Relaxed crystal structures

Ba8Rh2Pt (C2/m), relaxed in r2SCAN+rVV10:
{"group": "C2/m", "cell": {"a": 14.749, "b": 9.037, "c": 7.65, "beta": 90.92}, "sites": [["Ba", "4i", 0.1347, 0, 0.3019], ["Ba", "4i", 0.3832, 0, 0.7002], ["Ba", "8j", 0.1343, 0.2339, 0.8351], ["Rh", "4i", 0.2734, 0, 0.9766], ["Pt", "2a", 0, 0, 0]]}

Ba2CuGa3 (P-6m2), relaxed in r2SCAN+rVV10:
{"group": "P-6m2", "cell": {"a": 4.322, "c": 10.138}, "sites": [["Ba", "2g", 0, 0, 0.2561], ["Ga", "1c", "1/3", "2/3", 0], ["Ga", "1e", "2/3", "1/3", 0], ["Cu", "1d", "1/3", "2/3", 0.5], ["Ga", "1f", "2/3", "1/3", 0.5]]}

Ba6Pt2Si (P-3m1), relaxed in r2SCAN+rVV10:
{"group": "P-3m1", "cell": {"a": 4.607, "c": 22.939}, "sites": [["Si", "1a", 0, 0, 0], ["Ba", "2d", "1/3", "2/3", 0.0817], ["Ba", "2c", 0, 0, 0.2678], ["Pt", "2d", "1/3", "2/3", 0.3396], ["Ba", "2d", "1/3", "2/3", 0.5888]]}

Ba3ZnAl2Si3 (P-62m), relaxed in r2SCAN+rVV10:
{"group": "P-62m", "cell": {"a": 7.454, "c": 5.097}, "sites": [["Ba", "3g", 0.6692, 0, 0.5], ["Si", "3f", 0.3315, 0, 0], ["Zn", "1a", 0, 0, 0], ["Al", "2c", "1/3", "2/3", 0]]}

LiBaIr (P-6m2), relaxed in r2SCAN:
{"group": "P-6m2", "cell": {"a": 4.354, "c": 4.294}, "sites": [["Ba", "1a", 0, 0, 0], ["Li", "1d", "1/3", "2/3", 0.5], ["Ir", "1f", "2/3", "1/3", 0.5]]}

Ba4AgAs (R-3m), relaxed in r2SCAN+rVV10:
{"group": "R-3m", "cell": {"a": 4.798, "c": 45.143}, "sites": [["As", "3a", 0, 0, 0], ["Ag", "3b", 0, 0, 0.5], ["Ba", "6c", 0, 0, 0.3711], ["Ba", "6c", 0, 0, 0.1259]]}

BaSb2 (I4/mmm), relaxed in r2SCAN:
{"group": "I4/mmm", "cell": {"a": 4.515, "c": 11.192}, "sites": [["Ba", "2a", 0, 0, 0], ["Sb", "4d", 0, 0.5, 0.25]]}

Ba3PdSi5 (P-62m), relaxed in r2SCAN+rVV10:
{"group": "P-62m", "cell": {"a": 7.218, "c": 5.02}, "sites": [["Ba", "3g", 0.6707, 0, 0.5], ["Si", "3f", 0.3363, 0, 0], ["Pd", "1a", 0, 0, 0], ["Si", "2c", "1/3", "2/3", 0]]}

Ba3Pt (P-3m1), relaxed in r2SCAN+rVV10:
{"group": "P-3m1", "cell": {"a": 4.55, "c": 11.014}, "sites": [["Pt", "1a", 0, 0, 0], ["Ba", "2d", "1/3", "2/3", 0.1519], ["Ba", "1b", 0, 0, 0.5]]}

K2Ba6Pt3 (P-3m1), relaxed in r2SCAN+rVV10:
{"group": "P-3m1", "cell": {"a": 4.569, "c": 30.04}, "sites": [["Pt", "1a", 0, 0, 0], ["Ba", "2d", "1/3", "2/3", 0.0553], ["Ba", "2c", 0, 0, 0.1902], ["Pt", "2d", "1/3", "2/3", 0.2456], ["Ba", "2d", "1/3", "2/3", 0.6994], ["K", "2d", "1/3", "2/3", 0.4342]]}
